Relaxed structures from a DFT study of an adatom of F on free-standing monolayer 2H-MoSe2

They can include metastable forms and reference structures, such as a clean host or a free molecule. Learned potentials proposed many of the starting structures, and made any amorphous part.

A slab (FMo81Se162, charge -1), relaxed in r2SCAN+rVV10:
244
Lattice="29.733 0 0 -14.8665 25.7495 0 0 0 19" pbc="T T F"
Se 0 1.907 7.018
Se 3.298 1.914 7.01
Se 6.605 1.906 7.023
Se 9.911 1.905 7.034
Se 13.215 1.905 7.04
Se 16.518 1.905 7.04
Se 19.822 1.904 7.033
Se 23.128 1.906 7.023
Se 26.435 1.915 7.01
Se -1.649 4.773 7.028
Se 1.649 4.773 7.028
Se 4.952 4.773 7.028
Se 8.257 4.769 7.034
Se 11.562 4.768 7.038
Se 14.867 4.767 7.04
Se 18.171 4.768 7.038
Se 21.476 4.769 7.034
Se 24.781 4.773 7.028
Se -3.301 7.635 7.039
Se 0 7.636 7.039
Se 3.301 7.635 7.039
Se 6.604 7.633 7.039
Se 9.909 7.631 7.04
Se 13.214 7.63 7.04
Se 16.519 7.63 7.04
Se 19.824 7.631 7.04
Se 23.128 7.633 7.039
Se -4.952 10.494 7.046
Se -1.651 10.495 7.048
Se 1.651 10.495 7.048
Se 4.952 10.494 7.046
Se 8.256 10.492 7.043
Se 11.56 10.492 7.04
Se 14.867 10.492 7.038
Se 18.172 10.492 7.04
Se 21.477 10.492 7.043
Se -6.603 13.353 7.046
Se 6.603 13.353 7.046
Se 9.907 13.353 7.039
Se 13.213 13.353 7.034
Se 16.52 13.353 7.034
Se 19.826 13.353 7.039
Se -8.254 16.212 7.039
Se -4.951 16.211 7.048
Se 4.951 16.211 7.048
Se 8.254 16.212 7.039
Se 11.557 16.213 7.028
Se 14.866 16.215 7.023
Se 18.176 16.213 7.028
Se -9.905 19.074 7.028
Se -6.602 19.07 7.04
Se -3.3 19.07 7.048
Se 3.3 19.07 7.048
Se 6.602 19.07 7.04
Se 9.905 19.074 7.028
Se 13.206 19.075 7.01
Se 16.527 19.075 7.01
Se -11.563 21.935 7.018
Se -8.257 21.93 7.028
Se -4.952 21.931 7.038
Se -1.651 21.93 7.046
Se 1.651 21.93 7.046
Se 4.952 21.929 7.04
Se 8.257 21.93 7.028
Se 11.564 21.935 7.019
Se 14.867 21.943 7.006
Se -13.222 24.792 7.006
Se -9.908 24.787 7.01
Se -6.605 24.791 7.028
Se -3.302 24.792 7.039
Se 0 24.792 7.043
Se 3.302 24.792 7.039
Se 6.605 24.791 7.028
Se 9.908 24.787 7.01
Se 13.222 24.792 7.006
Se -3.301 13.353 7.051
Se 0 13.354 7.053
Se 3.301 13.353 7.051
Se -1.65 16.212 7.053
Se 1.65 16.212 7.053
Se 0 19.07 7.051
Mo 9.908 -0.002 8.691
Mo 13.214 -0.002 8.697
Mo 16.519 -0.002 8.697
Mo -1.649 2.86 8.676
Mo 1.649 2.86 8.676
Mo 4.95 2.859 8.676
Mo 8.255 2.859 8.686
Mo 11.561 2.859 8.693
Mo 14.867 2.86 8.696
Mo 18.172 2.859 8.693
Mo 21.478 2.859 8.686
Mo 24.783 2.859 8.675
Mo -3.301 5.722 8.688
Mo 0 5.724 8.689
Mo 3.301 5.722 8.688
Mo 6.603 5.721 8.69
Mo 9.908 5.721 8.694
Mo 13.214 5.722 8.696
Mo 16.519 5.722 8.696
Mo 19.825 5.721 8.694
Mo 23.13 5.721 8.69
Mo -4.953 8.584 8.698
Mo -1.651 8.585 8.7
Mo 1.651 8.585 8.7
Mo 4.953 8.584 8.698
Mo 8.257 8.583 8.697
Mo 11.561 8.584 8.696
Mo 14.866 8.584 8.696
Mo 18.171 8.584 8.696
Mo 21.476 8.583 8.697
Mo -6.606 11.445 8.702
Mo -3.303 11.445 8.706
Mo 0 11.445 8.708
Mo 3.303 11.445 8.706
Mo 6.606 11.445 8.702
Mo 9.91 11.446 8.697
Mo 13.214 11.447 8.694
Mo 16.519 11.447 8.694
Mo 19.823 11.446 8.697
Mo -8.257 14.307 8.698
Mo -4.954 14.306 8.706
Mo -1.651 14.306 8.711
Mo 1.651 14.306 8.711
Mo 4.954 14.306 8.706
Mo 8.257 14.307 8.698
Mo 11.561 14.309 8.69
Mo 14.866 14.31 8.686
Mo 18.171 14.309 8.69
Mo -9.909 17.169 8.688
Mo -6.605 17.166 8.7
Mo -3.303 17.166 8.708
Mo 0 17.166 8.71
Mo 3.303 17.166 8.708
Mo 6.605 17.166 8.7
Mo 9.909 17.169 8.689
Mo 13.213 17.172 8.676
Mo 16.52 17.172 8.676
Mo -11.562 20.03 8.676
Mo -8.257 20.026 8.689
Mo -4.954 20.026 8.699
Mo -1.651 20.026 8.706
Mo 1.651 20.026 8.706
Mo 4.954 20.026 8.701
Mo 8.257 20.026 8.689
Mo 11.562 20.03 8.677
Mo 14.867 20.034 8.651
Mo -9.913 22.886 8.676
Mo -6.609 22.886 8.688
Mo -3.304 22.886 8.698
Mo 0 22.887 8.702
Mo 3.304 22.886 8.698
Mo 6.609 22.886 8.688
Mo 9.913 22.886 8.677
Mo 13.225 22.894 8.675
Mo 16.509 22.894 8.675
Mo -11.569 25.746 8.651
Mo -8.263 25.745 8.676
Mo 4.958 25.746 8.69
Mo 8.263 25.745 8.675
Mo 11.569 25.746 8.651
Mo 14.867 25.738 8.675
Se 0 1.894 10.333
Se 3.294 1.889 10.326
Se 6.596 1.901 10.334
Se 9.903 1.905 10.347
Se 19.83 1.905 10.345
Se 23.137 1.901 10.334
Se 26.439 1.889 10.326
Se -1.65 4.759 10.341
Se 1.649 4.759 10.341
Se 4.949 4.758 10.342
Se 8.253 4.763 10.346
Se 21.48 4.763 10.346
Se 24.784 4.758 10.341
Se 13.216 13.36 10.346
Se 16.517 13.36 10.346
Se 11.569 16.223 10.342
Se 14.867 16.226 10.334
Se 18.164 16.223 10.342
Se -9.918 19.08 10.341
Se 9.918 19.08 10.342
Se 13.226 19.091 10.326
Se 16.507 19.092 10.326
Se -11.575 21.942 10.333
Se -8.269 21.938 10.341
Se 8.269 21.938 10.342
Se 11.575 21.941 10.334
Se 14.867 21.951 10.344
Se -13.228 24.788 10.343
Se -9.932 24.796 10.326
Se -6.619 24.795 10.341
Se 6.619 24.795 10.341
Se 9.932 24.796 10.326
Se 13.228 24.788 10.343
Se 13.212 1.907 10.352
Se 16.521 1.907 10.352
Se 11.559 4.766 10.35
Se 14.867 4.768 10.352
Se 18.174 4.766 10.35
Se -3.302 7.623 10.352
Se 0 7.624 10.354
Se 3.302 7.623 10.352
Se 6.605 7.625 10.352
Se 9.909 7.627 10.352
Se 13.214 7.63 10.352
Se 16.519 7.63 10.352
Se 19.824 7.627 10.352
Se 23.128 7.625 10.352
Se -4.956 10.488 10.359
Se -1.652 10.487 10.362
Se 1.652 10.487 10.362
Se 4.956 10.488 10.359
Se 8.26 10.49 10.356
Se 11.563 10.493 10.352
Se 14.867 10.494 10.351
Se 18.169 10.493 10.352
Se 21.473 10.49 10.356
Se -6.61 13.353 10.359
Se -3.305 13.351 10.365
Se 0 13.35 10.367
Se 3.305 13.351 10.365
Se 6.61 13.353 10.359
Se 9.914 13.356 10.352
Se 19.819 13.356 10.352
Se -8.264 16.217 10.353
Se -4.958 16.214 10.362
Se -1.653 16.213 10.367
Se 1.653 16.213 10.367
Se 4.958 16.214 10.362
Se 8.264 16.217 10.353
Se -6.612 19.076 10.354
Se -3.306 19.075 10.362
Se 0 19.075 10.365
Se 3.306 19.075 10.362
Se 6.612 19.076 10.354
Se -4.962 21.936 10.352
Se -1.654 21.936 10.359
Se 1.654 21.936 10.359
Se 4.962 21.937 10.353
Se -3.309 24.796 10.352
Se 0 24.796 10.355
Se 3.309 24.796 10.352
F 14.865 23.84 11.994
